Relaxed structures from a DFT study of interstitial C in SiC (F-43m)

They can include metastable forms and reference structures, such as a clean host or a free molecule. Learned potentials proposed many of the starting structures, and made any amorphous part.

A periodic cell (C257Si256, charge +1, net moment 1 μB), relaxed in r2SCAN:
513
Lattice="0 17.4268 0 -17.4268 0 0 0 0 17.4268" pbc="T T T"
Si -15.245 6.53 -0.001
Si -13.065 8.712 -0.002
Si -0.01 8.717 0.01
Si -6.542 10.894 -0.002
Si -2.169 10.889 0.01
Si -4.362 13.076 -0.001
C -16.336 1.09 1.086
C -11.976 1.089 1.085
C -7.63 1.09 1.085
C -3.271 1.089 1.086
C -14.152 3.259 1.083
C -9.804 3.266 1.085
C -5.455 3.26 1.085
C -1.09 3.262 1.086
C -16.328 5.424 1.08
C -11.977 5.443 1.085
C -7.631 5.44 1.086
C -3.281 5.427 1.083
C -14.155 7.622 1.086
C -9.803 7.623 1.088
C -5.459 7.613 1.087
C -1.09 7.565 1.058
C -16.345 9.819 1.119
C -11.979 9.803 1.088
C -7.628 9.803 1.088
C -3.262 9.787 1.119
C -14.147 11.993 1.087
C -9.803 11.983 1.088
C -5.452 11.985 1.086
C -1.09 12.041 1.058
C -16.325 14.179 1.083
C -11.975 14.166 1.086
C -7.63 14.163 1.085
C -3.279 14.182 1.08
C -14.151 16.347 1.085
C -9.803 16.34 1.085
C -5.454 16.347 1.083
C -1.09 16.344 1.086
Si -2.329 8.488 2.101
Si -17.277 11.118 2.101
Si -15.243 0.005 2.176
Si -10.886 0.005 2.176
Si -6.544 0.005 2.176
Si -2.181 0.004 2.176
Si -13.063 2.174 2.176
Si -8.72 2.174 2.176
Si -4.363 2.174 2.176
Si 0.001 2.175 2.176
Si -15.236 4.339 2.175
Si -6.557 4.335 2.175
Si -2.185 4.343 2.174
Si -10.889 4.352 2.176
Si -17.411 6.491 2.171
Si -13.06 6.526 2.176
Si -8.717 6.531 2.176
Si -4.418 6.473 2.171
Si -15.227 8.705 2.186
Si -10.89 8.713 2.177
Si -6.546 8.709 2.176
Si -13.06 10.897 2.176
Si -8.716 10.894 2.177
Si -4.379 10.901 2.186
Si -15.189 13.133 2.171
Si -10.889 13.075 2.176
Si -6.546 13.08 2.176
Si -2.196 13.115 2.171
Si -17.422 15.263 2.174
Si -13.049 15.271 2.175
Si -8.717 15.254 2.176
Si -4.37 15.267 2.175
C -14.155 1.09 3.267
C -9.803 1.09 3.267
C -5.452 1.09 3.267
C -1.09 1.09 3.267
C -16.334 3.262 3.267
C -11.969 3.256 3.266
C -7.637 3.256 3.268
C -3.273 3.262 3.268
C -14.126 5.409 3.263
C -9.803 5.443 3.267
C -5.481 5.409 3.272
C -1.09 5.433 3.267
C -16.249 7.528 3.254
C -3.358 7.528 3.281
C -11.978 7.621 3.267
C -7.628 7.621 3.268
C -1.089 9.146 3.267
C -14.15 9.803 3.267
C -9.803 9.803 3.267
C -5.456 9.803 3.267
C -1.09 10.46 3.267
C -11.978 11.985 3.268
C -7.628 11.985 3.267
C -16.249 12.078 3.281
C -3.358 12.078 3.254
C -14.126 14.197 3.272
C -9.803 14.163 3.267
C -5.481 14.197 3.263
C -1.09 14.173 3.267
C -16.334 16.344 3.268
C -11.969 16.35 3.268
C -7.637 16.35 3.266
C -3.273 16.344 3.267
Si -4.379 8.706 4.349
Si -15.227 10.901 4.349
Si -13.063 0.005 4.359
Si -8.72 0.005 4.359
Si -4.363 0.005 4.359
Si 0.001 0.004 4.358
Si -15.243 2.174 4.359
Si -10.886 2.174 4.359
Si -6.544 2.174 4.359
Si -2.181 2.175 4.358
Si -17.422 4.343 4.361
Si -13.049 4.335 4.359
Si -4.37 4.339 4.36
Si -8.718 4.352 4.358
Si -15.188 6.473 4.363
Si -10.889 6.531 4.358
Si -6.546 6.526 4.358
Si -2.196 6.491 4.364
Si -17.277 8.488 4.433
Si -13.061 8.709 4.359
Si -8.717 8.713 4.357
Si -10.89 10.894 4.357
Si -6.546 10.897 4.359
Si -2.329 11.118 4.433
Si -17.411 13.115 4.364
Si -13.06 13.08 4.358
Si -8.717 13.075 4.358
Si -4.418 13.133 4.364
Si -15.236 15.267 4.36
Si -10.889 15.254 4.358
Si -6.557 15.271 4.359
Si -2.185 15.263 4.361
C -16.336 1.09 5.448
C -11.976 1.09 5.45
C -7.63 1.089 5.45
C -3.271 1.09 5.448
C -14.151 3.26 5.449
C -9.803 3.266 5.45
C -1.09 3.262 5.449
C -11.975 5.44 5.448
C -7.63 5.443 5.45
C -14.147 7.613 5.447
C -9.803 7.623 5.447
C -5.452 7.622 5.448
C -16.344 9.787 5.415
C -11.979 9.803 5.447
C -7.628 9.803 5.447
C -3.262 9.819 5.415
C -14.155 11.984 5.448
C -9.803 11.983 5.447
C -5.459 11.993 5.447
C -11.977 14.163 5.45
C -7.631 14.166 5.448
C -9.804 16.34 5.45
C -5.455 16.347 5.449
C -1.09 16.344 5.449
C -5.454 3.259 5.451
C -16.325 5.427 5.452
C -3.279 5.424 5.455
C -1.09 7.565 5.476
C -1.09 12.041 5.476
C -16.328 14.182 5.455
C -3.281 14.179 5.452
C -14.152 16.347 5.451
Si -15.244 0.005 6.54
Si -10.891 0.001 6.54
Si -6.542 0.005 6.541
Si -2.181 0.004 6.54
Si -13.064 2.175 6.541
Si -8.715 2.178 6.54
Si -4.362 2.174 6.54
Si 0.002 2.175 6.54
Si -15.238 4.341 6.544
Si -2.183 4.341 6.543
Si -10.888 4.354 6.54
Si -6.539 4.354 6.539
Si -13.059 6.527 6.542
Si -8.716 6.534 6.538
Si -4.362 6.53 6.536
Si -15.234 8.704 6.539
Si -10.89 8.713 6.537
Si -6.542 8.712 6.536
Si -2.169 8.718 6.524
Si -13.065 10.894 6.536
Si -8.716 10.893 6.537
Si -4.372 10.902 6.539
Si -0.01 10.889 6.524
Si -15.245 13.076 6.536
Si -10.89 13.073 6.538
Si -6.547 13.079 6.542
Si -17.424 15.265 6.543
Si -13.067 15.252 6.539
Si -8.718 15.252 6.54
Si -4.368 15.265 6.544
Si -17.416 6.492 6.566
Si -2.191 13.114 6.566
C -14.156 1.09 7.63
C -9.803 1.09 7.628
C -5.45 1.089 7.63
C -1.09 1.09 7.628
C -16.335 3.261 7.63
C -11.979 3.267 7.629
C -7.627 3.268 7.628
C -3.272 3.261 7.63
C -14.155 5.442 7.628
C -9.803 5.446 7.628
C -5.448 5.445 7.625
C -1.092 5.426 7.638
C -16.335 7.619 7.623
C -11.978 7.623 7.627
C -7.626 7.625 7.626
C -3.265 7.629 7.61
C -14.159 9.802 7.62
C -9.803 9.803 7.626
C -5.447 9.804 7.62
C -1.09 9.803 7.614
C -16.341 11.977 7.61
C -11.98 11.982 7.626
C -7.628 11.983 7.627
C -3.271 11.987 7.623
C -14.158 14.161 7.625
C -9.804 14.16 7.628
C -5.451 14.164 7.628
C -1.088 14.18 7.638
C -16.335 16.345 7.63
C -11.98 16.338 7.628
C -7.628 16.339 7.629
C -3.271 16.345 7.63
Si -13.068 0 8.717
Si -8.716 0.001 8.718
Si -4.361 0.004 8.72
Si 0.001 0.004 8.72
Si -15.245 2.176 8.72
Si -10.891 2.178 8.718
Si -6.538 2.179 8.718
Si -2.18 2.175 8.719
Si -17.424 4.345 8.725
Si -13.067 4.354 8.719
Si -8.714 4.357 8.717
Si -4.359 4.355 8.716
Si -15.243 6.53 8.718
Si -10.89 6.535 8.718
Si -6.537 6.535 8.715
Si -2.179 6.535 8.712
Si -13.068 8.712 8.715
Si -8.715 8.714 8.715
Si -4.356 8.714 8.71
Si 0 8.712 8.711
Si -15.251 10.892 8.709
Si -10.892 10.892 8.715
Si -6.538 10.894 8.715
Si -2.18 10.894 8.711
Si -13.07 13.071 8.715
Si -8.716 13.071 8.718
Si -4.363 13.076 8.718
Si 0 13.072 8.712
Si -10.892 15.249 8.717
Si -15.247 15.251 8.716
Si -6.54 15.252 8.719
Si -2.182 15.261 8.725
C -16.337 1.09 9.807
C -11.981 1.089 9.805
C -7.626 1.09 9.805
C -3.27 1.089 9.807
C -14.158 3.268 9.806
C -9.803 3.269 9.805
C -5.448 3.269 9.804
C -1.09 3.264 9.809
C -16.337 5.445 9.804
C -11.981 5.447 9.805
C -7.625 5.448 9.804
C -3.269 5.448 9.8
C -14.159 7.625 9.803
C -9.803 7.626 9.804
C -5.444 7.626 9.799
C -1.09 7.625 9.798
C -16.34 9.803 9.798
C -11.983 9.803 9.802
C -7.624 9.803 9.802
C -3.267 9.803 9.798
C -14.162 11.98 9.799
C -9.804 11.98 9.804
C -5.447 11.981 9.803
C -1.09 11.981 9.798
C -16.338 14.158 9.8
C -11.982 14.158 9.804
C -7.626 14.159 9.805
C -3.269 14.161 9.804
C -14.159 16.337 9.804
C -9.804 16.338 9.805
C -5.448 16.338 9.806
C -1.089 16.343 9.809
Si -15.247 0 10.893
Si -10.892 0 10.893
Si -6.538 0.001 10.894
Si -2.18 0.002 10.896
Si -13.069 2.179 10.894
Si -8.715 2.179 10.893
Si -4.359 2.179 10.893
Si 0 2.178 10.896
Si -15.247 4.357 10.894
Si -10.892 4.357 10.893
Si -6.537 4.358 10.892
Si -2.179 4.358 10.892
Si -13.07 6.536 10.894
Si -8.714 6.536 10.893
Si -4.357 6.537 10.891
Si 0 6.535 10.891
Si -15.25 8.714 10.891
Si -10.893 8.714 10.893
Si -6.534 8.714 10.891
Si -2.179 8.714 10.89
Si -13.072 10.892 10.891
Si -8.714 10.892 10.893
Si -4.357 10.892 10.891
Si -0.001 10.892 10.89
Si -15.249 13.07 10.891
Si -10.893 13.07 10.892
Si -6.537 13.07 10.894
Si -2.179 13.071 10.891
Si -13.07 15.248 10.892
Si -8.715 15.249 10.893
Si -4.36 15.249 10.894
Si 0 15.248 10.892
C -14.159 1.09 11.981
C -9.803 1.09 11.981
C -5.448 1.09 11.981
C -1.09 1.09 11.981
C -16.337 3.269 11.982
C -11.981 3.269 11.981
C -7.625 3.269 11.98
C -3.269 3.269 11.979
C -14.16 5.448 11.982
C -9.803 5.448 11.981
C -5.447 5.448 11.979
C -1.09 5.448 11.981
C -16.339 7.626 11.981
C -11.983 7.626 11.982
C -7.624 7.626 11.98
C -3.267 7.626 11.98
C -14.162 9.803 11.981
C -9.803 9.803 11.981
C -5.444 9.803 11.981
C -1.09 9.803 11.981
C -16.339 11.98 11.98
C -11.983 11.98 11.98
C -7.624 11.98 11.982
C -3.267 11.98 11.981
C -14.16 14.158 11.979
C -9.803 14.158 11.981
C -5.447 14.158 11.982
C -1.09 14.158 11.981
C -16.337 16.337 11.979
C -11.981 16.337 11.98
C -7.625 16.337 11.981
C -3.269 16.337 11.982
Si -13.069 0.001 13.068
Si -8.715 0 13.068
Si -4.359 0 13.068
Si 0 0.002 13.065
Si -15.247 2.179 13.068
Si -10.892 2.179 13.068
Si -6.538 2.179 13.068
Si -2.18 2.178 13.065
Si -13.07 4.358 13.069
Si -8.715 4.357 13.068
Si -4.36 4.357 13.067
Si 0 4.358 13.069
Si -15.249 6.537 13.07
Si -10.893 6.536 13.069
Si -6.537 6.536 13.068
Si -2.179 6.535 13.07
Si -13.072 8.714 13.07
Si -8.714 8.714 13.069
Si -4.357 8.714 13.07
Si -0.001 8.714 13.071
Si -15.25 10.892 13.07
Si -10.893 10.892 13.069
Si -6.534 10.892 13.07
Si -2.179 10.892 13.071
Si -13.07 13.07 13.068
Si -8.714 13.07 13.069
Si -4.357 13.07 13.07
Si 0 13.071 13.07
Si -15.247 15.249 13.067
Si -10.892 15.249 13.068
Si -6.537 15.248 13.069
Si -2.179 15.248 13.069
C -16.337 1.089 14.154
C -11.981 1.09 14.156
C -7.626 1.089 14.156
C -3.27 1.09 14.154
C -14.159 3.269 14.157
C -9.804 3.269 14.156
C -5.448 3.268 14.155
C -1.089 3.263 14.153
C -16.338 5.448 14.161
C -11.982 5.448 14.158
C -7.626 5.447 14.156
C -3.269 5.445 14.157
C -14.162 7.626 14.162
C -9.804 7.626 14.157
C -5.447 7.625 14.158
C -1.09 7.625 14.163
C -16.34 9.803 14.163
C -11.983 9.803 14.159
C -7.624 9.803 14.159
C -3.267 9.803 14.163
C -14.159 11.981 14.158
C -9.803 11.98 14.157
C -5.444 11.98 14.162
C -1.09 11.981 14.163
C -16.337 14.161 14.157
C -11.981 14.159 14.156
C -7.625 14.158 14.158
C -3.269 14.158 14.161
C -14.158 16.338 14.155
C -9.803 16.338 14.156
C -5.448 16.337 14.157
C -1.09 16.343 14.153
Si -15.245 0.004 15.242
Si -10.891 0.001 15.244
Si -6.538 0 15.244
Si -2.18 0.004 15.242
Si -13.068 2.179 15.244
Si -8.716 2.178 15.244
Si -4.361 2.176 15.242
Si 0.001 2.175 15.242
Si -2.182 4.345 15.237
Si -15.247 4.355 15.246
Si -10.892 4.357 15.244
Si -6.54 4.354 15.243
Si -13.07 6.535 15.247
Si -8.716 6.535 15.244
Si -4.363 6.53 15.243
Si 0 6.535 15.25
Si -10.892 8.714 15.246
Si -6.538 8.712 15.247
Si -13.068 10.894 15.247
Si -8.715 10.892 15.246
Si -15.243 13.076 15.243
Si -10.89 13.071 15.244
Si -6.537 13.071 15.247
Si -2.179 13.072 15.25
Si -8.714 15.249 15.244
Si -17.424 15.261 15.237
Si -13.067 15.252 15.243
Si -4.359 15.251 15.246
Si -15.251 8.714 15.252
Si -2.18 8.712 15.25
Si -4.356 10.892 15.252
Si 0 10.894 15.25
C -14.156 1.089 16.332
C -9.803 1.09 16.333
C -5.45 1.09 16.332
C -1.09 1.09 16.333
C -16.335 3.261 16.331
C -11.98 3.268 16.333
C -7.628 3.267 16.333
C -3.271 3.261 16.331
C -14.158 5.445 16.336
C -9.804 5.446 16.333
C -5.451 5.442 16.334
C -1.088 5.426 16.324
C -11.98 7.625 16.336
C -7.628 7.623 16.334
C -3.271 7.619 16.338
C -14.159 9.804 16.341
C -9.803 9.803 16.336
C -5.447 9.802 16.341
C -1.09 9.803 16.347
C -16.335 11.987 16.338
C -11.978 11.983 16.334
C -7.626 11.982 16.336
C -14.155 14.164 16.334
C -9.803 14.16 16.333
C -5.448 14.161 16.336
C -1.092 14.18 16.324
C -16.335 16.345 16.331
C -11.979 16.339 16.333
C -7.627 16.339 16.333
C -3.272 16.345 16.331
C -16.341 7.629 16.351
C -3.265 11.977 16.351
Si -13.064 0.005 17.42
Si -8.715 0.001 17.422
Si -4.362 0.005 17.421
Si 0.002 0.004 17.422
Si -15.244 2.174 17.421
Si -10.891 2.178 17.422
Si -6.542 2.175 17.42
Si -2.181 2.175 17.422
Si -17.424 4.341 17.418
Si -4.368 4.341 17.417
Si -13.067 4.354 17.423
Si -8.718 4.354 17.421
Si -10.89 6.534 17.423
Si -6.547 6.527 17.419
Si -2.191 6.492 17.395
Si -8.716 8.713 17.424
Si -4.372 8.704 17.423
Si -15.234 10.902 17.423
Si -10.89 10.893 17.424
Si -17.416 13.114 17.395
Si -13.059 13.079 17.419
Si -8.716 13.073 17.423
Si -15.238 15.265 17.417
Si -10.888 15.252 17.421
Si -6.539 15.252 17.423
Si -2.183 15.265 17.418
